Relaxed structures: F-43m AlP(110) on R-3c Ga2O3(01-12)

4 cells of AlP(110) on 3 of Ga2O3(01-12), with [001] along [01-1-1]; the film is strained by −2.6% and −3.2% in the plane and +1.8% along its normal. The learned potential PET-MAD placed the film on the substrate, for up to three pairs of terminations. DFT then relaxed up to 6 Å on each side of the interface, with the rest of the substrate held and the rest of the film rigid, and the same atoms of each slab alone.

The strained slab of F-43m AlP(110) alone (40 Al and 40 P atoms), relaxed in r2SCAN+rVV10:
80
Lattice="0 5.3197 0 -14.9564 0 0 0 0 32" pbc="T T F"
P -14.279 1.421 6.92
P -10.54 1.42 6.92
P -6.801 1.421 6.92
P -3.062 1.421 6.92
Al -12.41 2.567 7.553
Al -8.671 2.567 7.553
Al -4.931 2.567 7.553
Al -1.192 2.567 7.553
Al -14.279 0.321 9.01
Al -10.54 0.321 9.01
Al -6.801 0.321 9.01
Al -3.062 0.321 9.01
P -12.409 4.255 9.135
P -8.67 4.255 9.135
P -4.931 4.255 9.135
P -1.192 4.255 9.135
P -14.279 1.561 11.051
P -10.54 1.561 11.051
P -6.801 1.561 11.051
P -3.062 1.561 11.051
Al -12.409 2.949 11.102
Al -8.67 2.949 11.102
Al -4.931 2.949 11.102
Al -1.192 2.949 11.102
Al -14.279 0.304 13.05
Al -10.54 0.304 13.05
Al -6.801 0.304 13.05
Al -3.062 0.304 13.05
P -12.409 4.25 13.049
P -8.67 4.25 13.049
P -4.931 4.25 13.049
P -1.192 4.25 13.049
P -14.279 1.591 15.017
P -10.54 1.591 15.017
P -6.801 1.591 15.017
P -3.062 1.591 15.017
Al -12.409 2.964 15.017
Al -8.67 2.964 15.017
Al -4.931 2.964 15.017
Al -1.192 2.964 15.017
Al -14.279 0.304 16.984
Al -10.54 0.304 16.984
Al -6.801 0.304 16.984
Al -3.062 0.304 16.984
P -12.409 4.25 16.984
P -8.67 4.25 16.984
P -4.931 4.25 16.984
P -1.192 4.25 16.984
P -14.279 1.591 18.951
P -10.54 1.591 18.951
P -6.801 1.591 18.951
P -3.062 1.591 18.951
Al -12.409 2.964 18.952
Al -8.67 2.964 18.952
Al -4.931 2.964 18.952
Al -1.192 2.964 18.952
Al -14.279 0.285 20.889
Al -10.54 0.285 20.889
Al -6.8 0.285 20.889
Al -3.061 0.285 20.889
P -12.41 4.225 20.938
P -8.671 4.225 20.938
P -4.932 4.225 20.938
P -1.193 4.225 20.938
P -14.282 1.593 22.848
P -10.543 1.593 22.848
P -6.804 1.593 22.848
P -3.065 1.593 22.848
Al -12.411 2.972 22.971
Al -8.672 2.972 22.971
Al -4.933 2.972 22.971
Al -1.194 2.972 22.971
Al -14.283 5.214 24.415
Al -10.544 5.214 24.415
Al -6.805 5.214 24.415
Al -3.066 5.214 24.415
P -12.414 4.082 25.054
P -8.675 4.082 25.054
P -4.936 4.082 25.054
P -1.197 4.082 25.054
